Relaxed point defects in La3YO6 (R-3)

Each is one defect in a periodic cell, named by the atoms that it adds and removes. Nearby atoms may have rearranged, and its site needn't be the most stable one. Unless it was free, the lattice is the bulk crystal's, which may come from another functional.

Ba in place of one La atom (BaLa17O36Y6, charge +1), loosely relaxed in r2SCAN:
60
Lattice="5.0726 -8.7861 0 -5.0726 -8.7861 0 0 0 -11.7856" pbc="T T T"
O -1.224 -13.049 -11.089
O -0.828 -9.683 -10.966
O 1.909 -12.124 -10.85
O -3.796 -7.391 -10.569
O 3.274 -8.638 -10.493
La -2.326 -5.585 -10.485
La 0.968 -8.088 -10.356
La 1.526 -3.793 -10.363
O 0.654 -1.57 -10.298
Y -0.106 -11.443 -10.031
Ba -0.966 -15.161 -9.554
La 3.494 -10.758 -9.355
O 1.58 -6.009 -9.41
O -0.703 -4.194 -9.304
La -2.632 -9.036 -9.239
O -1.096 -7.22 -9.248
O -1.93 -11.446 -8.729
O 1.207 -10.108 -8.748
Y -0.017 -5.802 -7.862
O 0.468 -15.947 -7.531
O 3.857 -10.297 -7.045
O -0.866 -15.556 -6.945
O -2.937 -9.145 -6.907
La -2.447 -11.386 -6.398
La 1.567 -9.654 -6.425
O 0.665 -7.428 -6.418
O -1.772 -5.575 -6.395
O 1.077 -4.451 -6.408
La 0.986 -14.084 -6.015
Y -5.015 -8.803 -5.909
O 1.745 -11.895 -5.402
O -0.593 -10.045 -5.366
La -1.506 -7.856 -5.401
La -0.949 -3.46 -5.434
O -1.079 -13.071 -5.27
La 2.439 -6.154 -5.336
O 3.091 -8.48 -4.79
O 0.778 -1.848 -4.825
O -3.858 -7.181 -4.698
Y 0.028 -11.606 -3.912
O -1.222 -7.427 -3.095
O 2.007 -6.089 -3.092
O -0.783 -3.953 -3.123
O 0.728 -13.312 -2.583
O -1.708 -11.412 -2.513
La 0.976 -2.312 -2.513
O 1.106 -10.303 -2.422
La 2.602 -8.417 -2.449
La -3.515 -6.779 -2.4
Y 0.033 -5.814 -2.026
La -1.526 -13.642 -1.536
La 2.528 -12.023 -1.486
O 4.018 -10.174 -1.477
La -0.97 -9.302 -1.515
O -3.349 -9.032 -1.518
O -0.659 -15.906 -1.418
O 0.762 -7.66 -0.885
O -1.924 -5.557 -0.91
O 1.231 -4.216 -0.896
Y -5.043 -8.807 -0.028

Ba in place of one La atom (BaLa17O36Y6, atomic moments summing to 0.9 μB), loosely relaxed in r2SCAN:
60
Lattice="5.0726 -8.7861 0 -5.0726 -8.7861 0 0 0 -11.7856" pbc="T T T"
O -1.25 -13.146 -11.031
O 1.998 -11.989 -10.96
O -0.783 -9.823 -10.921
O 3.264 -8.734 -10.483
O -3.873 -7.485 -10.447
La 1.548 -3.825 -10.358
La 0.937 -8.217 -10.344
La -2.499 -5.526 -10.322
O 0.644 -1.627 -10.318
Y 0.007 -11.702 -9.825
O 1.573 -6.067 -9.402
Ba -0.971 -15.252 -9.311
La 3.496 -10.808 -9.314
La -2.559 -9.118 -9.304
O -1.092 -7.244 -9.255
O -0.66 -4.237 -9.31
O 0.91 -13.477 -8.685
O -1.987 -11.445 -8.706
O 1.223 -10.092 -8.698
Y -0.017 -5.851 -7.833
O 3.834 -10.353 -6.995
O -3.081 -9.047 -6.978
O -0.757 -15.686 -6.797
La 0.953 -14.048 -6.376
La -2.503 -11.383 -6.382
La 1.548 -9.706 -6.374
O 0.682 -7.468 -6.419
O -1.74 -5.613 -6.394
O 1.073 -4.47 -6.418
Y -0.001 -17.565 -5.835
O -1.077 -13.075 -5.358
O 1.74 -11.95 -5.359
O -0.655 -10.086 -5.371
La -1.537 -7.858 -5.383
La 2.512 -6.186 -5.365
La -0.964 -3.506 -5.397
O 0.778 -1.891 -4.792
O 3.057 -8.537 -4.729
O -3.795 -7.211 -4.728
Y 0.007 -11.707 -3.931
O -1.229 -7.467 -3.064
O 1.997 -6.14 -3.052
O -0.774 -4.021 -3.095
O 0.672 -13.338 -2.497
O -1.731 -11.478 -2.507
O 1.062 -10.334 -2.464
La 0.965 -2.367 -2.494
La 2.57 -8.463 -2.429
La -3.523 -6.795 -2.437
Y 0 -5.866 -1.962
La -1.533 -13.706 -1.487
La 2.506 -12.044 -1.483
O 4.027 -10.197 -1.502
La -0.973 -9.389 -1.466
O -3.345 -9.07 -1.479
O -0.653 -15.957 -1.422
O 0.749 -7.73 -0.858
O -1.99 -5.57 -0.851
O 1.222 -4.259 -0.871
Y 0.006 -0.043 -0.023
